Relaxed surfaces of TiHfO4 (Pbcn)

Miller indices refer to the conventional cell with roughly a = 4.8 Å, b = 5.6 Å, c = 10.2 Å. A slab's termination, or an adsorbate's site, needn't be the most stable one. Unless it was free, the lattice is the bulk crystal's, which may come from another functional.

A (110) slab (12 Hf, 48 O and 12 Ti atoms), relaxed in r2SCAN with the first 28 atoms held:
72
Lattice="7.341 0 0 0 10.2296 0 0 0 25.7535" pbc="T T F"
O 4.715 0.801 11.024
O 1.045 4.314 11.024
O 4.534 5.916 11.115
O 0.863 9.428 11.115
Hf 3.573 7.672 11.727
Hf 7.243 7.672 11.727
O 1.8 6.76 12.024
O 5.471 8.585 12.024
O 2.02 1.645 12.209
O 5.691 3.47 12.209
O 6.807 5.916 12.78
O 3.137 9.428 12.78
Ti 1.272 0 12.877
Ti 4.943 0 12.877
Ti 1.272 5.115 12.877
Ti 4.943 5.115 12.877
O 6.749 0.801 12.974
O 3.078 4.314 12.974
O 4.195 6.76 13.545
O 0.524 8.585 13.545
O 4.414 1.645 13.729
O 0.744 3.47 13.729
Hf 2.642 2.557 14.027
Hf 6.313 2.557 14.027
O 1.681 0.801 14.639
O 5.351 4.314 14.639
O 1.5 5.916 14.73
O 5.17 9.428 14.73
O 0.404 6.177 7.564
O 4.075 9.168 7.564
O 4.778 6.592 8.123
O 1.108 8.752 8.123
Hf 6.556 7.636 8.205
Hf 2.886 7.708 8.205
O 5.014 1.595 8.565
O 1.343 3.519 8.565
Ti 4.37 0.061 9.057
Ti 0.699 5.054 9.057
O 2.567 5.878 9.134
O 6.238 9.467 9.134
O 2.41 0.756 9.309
O 6.08 4.359 9.309
Ti 4.391 5.187 9.431
Ti 0.721 10.158 9.431
O 7.063 6.865 9.917
O 3.392 8.479 9.917
O 0.095 1.616 10.006
O 3.765 3.499 10.006
Hf 5.625 2.504 10.307
Hf 1.954 2.61 10.307
Hf 0.59 7.619 15.447
Hf 4.261 7.725 15.447
O 6.12 6.731 15.748
O 2.449 8.614 15.748
O 6.493 1.75 15.837
O 2.823 3.365 15.837
Ti 1.824 0.072 16.323
Ti 5.494 5.043 16.323
O 3.805 5.871 16.445
O 0.135 9.474 16.445
O 3.647 0.763 16.62
O 7.318 4.352 16.62
Ti 1.845 5.176 16.697
Ti 5.515 10.169 16.697
O 1.201 6.71 17.188
O 4.872 8.634 17.188
Hf 7 2.521 17.549
Hf 3.329 2.593 17.549
O 1.436 1.477 17.631
O 5.107 3.638 17.631
O 5.81 1.062 18.19
O 2.14 4.053 18.19

A (011) slab (12 Hf, 48 O and 12 Ti atoms), relaxed in r2SCAN with the first 28 atoms held:
72
Lattice="4.7198 0 0 0 11.673 0 0 0 29.1547" pbc="T T F"
O 3.633 2.333 11.763
O 3.352 5.398 11.8
O 0.992 9.498 12.427
O 1.273 0.89 12.465
O 1.273 6.765 12.535
O 1.367 3.799 12.679
Hf 2.36 10.859 13.01
Ti 2.36 2.289 13.346
Ti 0 8.125 13.346
Hf 2.36 5.391 13.681
O 3.352 0.778 14.012
O 3.447 3.687 14.227
O 3.447 9.485 14.156
O 3.727 6.753 14.264
O 1.087 2.244 14.928
O 1.367 10.852 14.891
O 1.087 8.119 14.998
O 0.992 5.153 15.143
Hf 0 0.54 15.474
Ti 0 3.643 15.809
Ti 2.36 9.479 15.809
Hf 0 6.746 16.145
O 3.727 2.132 16.476
O 3.633 10.839 16.62
O 3.633 5.041 16.69
O 3.352 8.107 16.727
O 0.992 0.533 17.355
O 1.273 3.598 17.392
O 0.864 6.821 7.512
O 1.481 9.888 7.462
O 1.837 1.075 7.56
O 1.277 4.055 7.711
Hf 2.18 8.153 8.168
Ti 0.307 5.345 8.475
Ti 2.197 11.23 8.461
Hf 2.312 2.644 8.714
O 3.486 9.721 8.935
O 3.363 6.775 9.21
O 3.758 4.01 9.256
O 3.537 0.99 9.375
O 1.339 8.179 9.948
O 1.088 11.194 9.976
O 1.115 5.407 10.127
O 1.049 2.443 10.208
Hf 4.657 9.524 10.526
Ti 4.639 0.958 10.839
Ti 2.471 6.779 10.881
Hf 4.704 4.004 11.203
O 3.713 11.078 11.534
O 3.615 8.139 11.674
O 1.255 9.466 17.481
O 1.353 6.526 17.621
Hf 2.344 1.928 17.951
Ti 2.279 4.974 18.316
Ti 0.111 10.825 18.274
Hf 2.297 8.08 18.629
O 3.409 3.489 18.947
O 3.475 0.525 19.028
O 3.448 6.411 19.179
O 3.698 9.425 19.207
O 1.177 4.941 19.78
O 1.398 1.921 19.899
O 1.003 10.829 19.944
O 1.126 7.884 20.22
Hf 4.672 3.287 20.44
Ti 2.667 0.586 20.679
Ti 4.556 6.374 20.694
Hf 4.539 9.452 20.987
O 3.637 1.876 21.444
O 4.196 4.857 21.594
O 3.224 10.783 21.643
O 3.841 7.716 21.692

A (111) slab (16 Hf, 64 O and 16 Ti atoms), relaxed in r2SCAN with the first 39 atoms held:
96
Lattice="7.341 0 0 3.0345 10.8495 0 0 0 28.6823" pbc="T T F"
O 5.691 10.73 11.793
O 4.414 8.503 12.619
O 6.107 3.044 12.716
Hf 4.209 4.004 12.739
Hf 7.879 4.004 12.739
O 5.17 5.863 12.747
O 7.385 0.421 12.796
Ti 1.908 1.209 12.971
Ti 5.579 1.209 12.971
O 3.773 1.997 13.147
O 9.022 7.405 13.195
Hf 2.642 9.264 13.203
Hf 6.313 9.264 13.203
O 8.085 10.224 13.227
O 2.436 4.765 13.324
O 1.16 2.538 14.149
O 7.443 5.309 14.317
O 5.351 10.716 14.365
O 6.327 7.805 14.594
Ti 1.908 6.032 14.675
Ti 5.579 6.032 14.675
O 4.831 4.258 14.757
O 5.806 1.347 14.986
O 3.714 6.755 15.034
O 9.997 9.526 15.202
O 8.721 7.299 16.027
O 3.072 1.84 16.124
Hf 1.174 2.799 16.147
Hf 4.845 2.799 16.147
O 2.136 4.659 16.156
O 7.385 10.066 16.204
Ti 2.544 0.005 16.38
Ti 6.215 0.005 16.38
O 0.738 0.792 16.555
O 5.987 6.2 16.604
Hf 3.278 8.06 16.612
Hf 6.949 8.06 16.612
O 5.051 9.019 16.635
O 6.743 3.56 16.732
O 6.775 7.632 7.218
O 5.121 9.923 7.779
O 3.725 6.681 7.853
Ti 7.98 8.246 8.194
Ti 4.146 8.459 8.152
O 9.765 9.173 8.15
O 5.203 4.087 8.446
O 5.683 1.174 8.463
O 1.786 4.224 8.96
Hf 3.663 5.249 9.206
O 3.149 1.696 9.343
Hf 7.097 5.059 9.346
O 7.474 9.688 9.284
O 8.243 6.856 9.365
Ti 5.122 2.475 9.508
Hf 5.67 10.526 9.623
O 0.8 0.724 9.694
Hf 9.359 10.6 9.733
Ti 1.517 2.506 9.8
O 6.991 3.135 9.935
O 5.51 6.132 9.921
O 4.625 8.684 9.923
O 4.104 3.809 10.752
O 3.11 6.465 10.866
O 5.425 1.085 11.008
O 9.352 8.979 11.147
O 7.805 5.367 11.271
Ti 8.783 7.179 11.281
Ti 5.057 7.229 11.359
O 1.646 2.62 11.627
O 6.75 7.923 11.659
O 5.463 1.292 17.591
O 4.381 4.059 17.776
O 9.682 9.519 17.813
O 3.381 6.652 18.02
O 1.795 2.995 18.232
Ti 2.571 4.69 18.205
Ti 6.287 4.647 18.264
O 2.765 0.103 18.384
O 8.001 5.502 18.463
O 7.14 8.269 18.611
Hf 5.491 1.59 19.543
O 6.494 3.319 19.472
Hf 2.047 1.426 19.603
O 5.753 5.977 19.666
O 4.339 8.86 19.682
Ti 9.879 9.673 19.653
O 7.407 0.63 19.897
Hf 3.942 6.837 19.875
Hf 7.662 6.936 19.913
O 2.798 5.194 19.982
O 8.158 10.382 20.042
Ti 6.236 9.577 20.092
O 3.767 2.214 20.161
O 9.448 7.888 20.367
O 2.505 0.024 21.029
O 6.601 8.122 21.134

A (100) slab (12 Hf, 48 O and 12 Ti atoms), relaxed in r2SCAN with the first 32 atoms held:
72
Lattice="5.6227 0 0 0 10.2296 0 0 0 28.9726" pbc="T T F"
O 0.143 3.47 11.939
O 5.479 8.585 11.939
O 1.446 0.801 12.033
O 4.177 5.916 12.033
O 4.257 0.801 12.22
O 1.366 5.916 12.22
O 2.955 3.47 12.314
O 2.668 8.585 12.314
Ti 2.811 0 13.306
Hf 4.6 2.557 13.306
Ti 2.811 5.115 13.306
Hf 1.023 7.672 13.306
O 2.955 1.645 14.299
O 2.668 6.76 14.299
O 4.257 4.314 14.393
O 1.366 9.428 14.393
O 1.446 4.314 14.58
O 4.177 9.428 14.58
O 0.143 1.645 14.674
O 5.479 6.76 14.674
Ti 0 0 15.666
Hf 1.789 2.557 15.666
Ti 0 5.115 15.666
Hf 3.834 7.672 15.666
O 0.143 3.47 16.659
O 5.479 8.585 16.659
O 1.446 0.801 16.753
O 4.177 5.916 16.753
O 4.257 0.801 16.94
O 1.366 5.916 16.94
O 2.955 3.47 17.034
O 2.668 8.585 17.034
O 3.332 3.812 7.48
O 2.29 8.927 7.48
O 4.204 0.847 7.561
O 1.419 5.961 7.561
Hf 4.396 2.526 8.601
Ti 2.568 5.005 8.577
Hf 1.227 7.641 8.601
Ti 3.055 10.12 8.577
O 2.857 1.688 9.508
O 2.765 6.803 9.508
O 1.352 4.205 9.746
O 4.271 9.32 9.746
O 4.209 4.296 9.803
O 1.414 9.41 9.803
O 0.122 1.635 9.914
O 5.501 6.75 9.914
Ti 5.485 5.1 10.892
Ti 0.137 10.215 10.892
Hf 1.745 2.563 10.987
Hf 3.877 7.678 10.987
Hf 4.557 2.563 17.986
Hf 1.066 7.678 17.986
Ti 2.674 5.1 18.08
Ti 2.949 10.215 18.08
O 2.933 1.635 19.058
O 2.69 6.75 19.058
O 4.163 4.205 19.227
O 1.398 4.296 19.17
O 1.459 9.32 19.227
O 4.225 9.41 19.17
O 0.046 1.688 19.465
O 5.577 6.803 19.465
Hf 1.585 2.526 20.372
Ti 5.379 5.005 20.395
Hf 4.038 7.641 20.372
Ti 0.243 10.12 20.395
O 1.393 0.847 21.412
O 4.23 5.961 21.412
O 0.521 3.812 21.492
O 5.102 8.927 21.492
